Relaxed surfaces of Rb3AgO (P63/mmc)

Miller indices refer to the conventional cell with roughly a = 7.8 Å, c = 6.8 Å. A slab's termination, or an adsorbate's site, needn't be the most stable one. Unless it was free, the lattice is the bulk crystal's, which may come from another functional.

A (10-10) slab (4 Ag, 4 O and 12 Rb atoms), relaxed in r2SCAN:
20
Lattice="7.0095 0 0 0 7.7643 0 0 0 27.1067" pbc="T T F"
Rb 5.257 0 8.134
Ag 5.257 3.882 8.211
Rb 1.752 1.836 9.22
Rb 1.752 5.928 9.22
O 0.013 0 10.128
O 3.491 0 10.128
Rb 5.257 1.747 11.191
Rb 5.257 6.017 11.191
Rb 1.752 0 12.188
Ag 1.752 3.882 12.481
Ag 5.257 0 14.626
Rb 5.257 3.882 14.919
Rb 1.752 2.135 15.916
Rb 1.752 5.629 15.916
O 3.518 3.882 16.979
O 6.996 3.882 16.979
Rb 5.257 2.046 17.886
Rb 5.257 5.718 17.886
Ag 1.752 0 18.896
Rb 1.752 3.882 18.972

A (21-30) slab (10 Ag, 10 O and 30 Rb atoms), relaxed in r2SCAN:
50
Lattice="7.0095 0 0 0 20.5423 0 0 0 29.9074" pbc="T T F"
Rb 5.257 0.893 8.016
Rb 1.752 19.088 8.492
Ag 5.257 4.33 9.248
Rb 1.752 2.08 9.563
O 3.506 0.037 9.765
O 7.008 0.037 9.765
Rb 5.257 18.565 10.37
Rb 5.257 8.054 10.487
Rb 1.752 5.954 10.878
Ag 1.752 16.477 10.925
Rb 5.257 1.333 11.427
Ag 5.257 11.556 11.814
Rb 1.752 19.974 11.814
Rb 1.752 9.417 12.124
O 0.013 7.344 12.35
O 3.491 7.344 12.35
Rb 5.257 5.365 12.779
Rb 5.257 15.299 13.009
Ag 1.752 2.944 13.275
Rb 1.752 13.386 13.36
Rb 5.257 8.654 13.936
Ag 5.257 19.201 14.052
Rb 1.752 6.675 14.287
Rb 1.752 16.674 14.594
O 0 14.673 14.954
O 3.505 14.673 14.954
Rb 5.257 12.672 15.313
Rb 5.257 2.129 15.62
Ag 1.752 10.145 15.855
Rb 1.752 0.15 15.971
Rb 5.257 15.96 16.548
Ag 5.257 5.86 16.632
Rb 1.752 14.047 16.898
Rb 1.752 3.439 17.128
O 3.518 1.46 17.558
O 6.996 1.46 17.558
Rb 5.257 19.93 17.783
Rb 5.257 9.373 18.093
Ag 1.752 17.79 18.093
Rb 1.752 7.471 18.48
Rb 5.257 2.85 19.029
Ag 5.257 12.869 18.982
Rb 1.752 0.749 19.421
Rb 1.752 10.781 19.537
O 0.001 8.766 20.143
O 3.503 8.766 20.143
Rb 5.257 6.724 20.344
Ag 1.752 4.474 20.659
Rb 5.257 10.259 21.416
Rb 1.752 7.911 21.891

A (11-20) slab (6 Ag, 6 O and 18 Rb atoms), relaxed in r2SCAN:
30
Lattice="7.0095 0 0 0 13.4481 0 0 0 27.1851" pbc="T T F"
Rb 5.257 1.187 8.053
Rb 1.752 12.261 8.053
O 0 0 9.6
O 3.505 0 9.6
Rb 1.752 2.076 9.81
Rb 5.257 11.372 9.81
Ag 5.257 4.243 9.942
Ag 1.752 9.205 9.942
Rb 5.257 0.97 11.48
Rb 1.752 12.478 11.48
Rb 1.752 5.744 11.797
Rb 5.257 7.704 11.797
Ag 1.752 2.161 13.593
Rb 5.257 4.692 13.593
O 0 6.724 13.593
O 3.505 6.724 13.593
Rb 1.752 8.756 13.593
Ag 5.257 11.287 13.593
Rb 1.752 5.744 15.388
Rb 5.257 7.704 15.388
Rb 5.257 0.97 15.705
Rb 1.752 12.478 15.705
Ag 5.257 4.243 17.243
Ag 1.752 9.205 17.243
Rb 1.752 2.076 17.375
Rb 5.257 11.372 17.375
O 0 0 17.585
O 3.505 0 17.585
Rb 5.257 1.187 19.132
Rb 1.752 12.261 19.132

A (11-21) slab (8 Ag, 8 O and 24 Rb atoms), relaxed in r2SCAN with the first 15 atoms held:
40
Lattice="10.4602 0 0 1.8155 10.3015 0 0 0 29.3262" pbc="T T F"
O 0 0 12.195
Rb 9.795 9.546 12.886
Rb 10.328 2.543 13.044
Ag 5.871 7.853 13.044
Rb 3.523 4.283 13.202
O 2.349 1.971 13.893
Rb 2.99 9.96 14.584
Rb 4.83 1.399 14.742
Ag 11.101 6.39 14.742
Rb 7.178 4.697 14.9
O 4.697 3.942 15.591
Rb 2.216 3.187 16.282
Ag 8.753 1.493 16.44
Rb 4.565 6.484 16.44
Rb 8.22 8.225 16.598
Rb 10.227 6.988 8.223
Rb 8.388 3.68 8.275
Ag 3.591 8.698 8.377
O 7.72 5.992 8.884
Rb 5.167 5.585 9.198
Rb 7.359 8.642 9.49
Rb 9.398 0.282 9.826
Ag 1.266 4.076 9.918
O 9.873 8.359 10.441
Ag 6.558 2.566 11.316
Rb 8.781 6.053 11.354
Rb 1.941 7.731 11.425
Rb 2.495 0.773 11.453
O 7.049 5.9 17.356
Ag 5.39 10.238 17.927
Rb 5.792 3.574 17.956
Rb 9.59 5.418 18.156
Rb 11.923 8.743 18.198
O 9.394 7.923 19.125
Ag 2.681 5.115 19.597
Rb 6.844 7.258 19.63
Rb 7.549 0.242 19.739
O 11.793 10.081 20.435
Rb 1.387 1.388 20.5
Rb 11.041 7.801 21.324
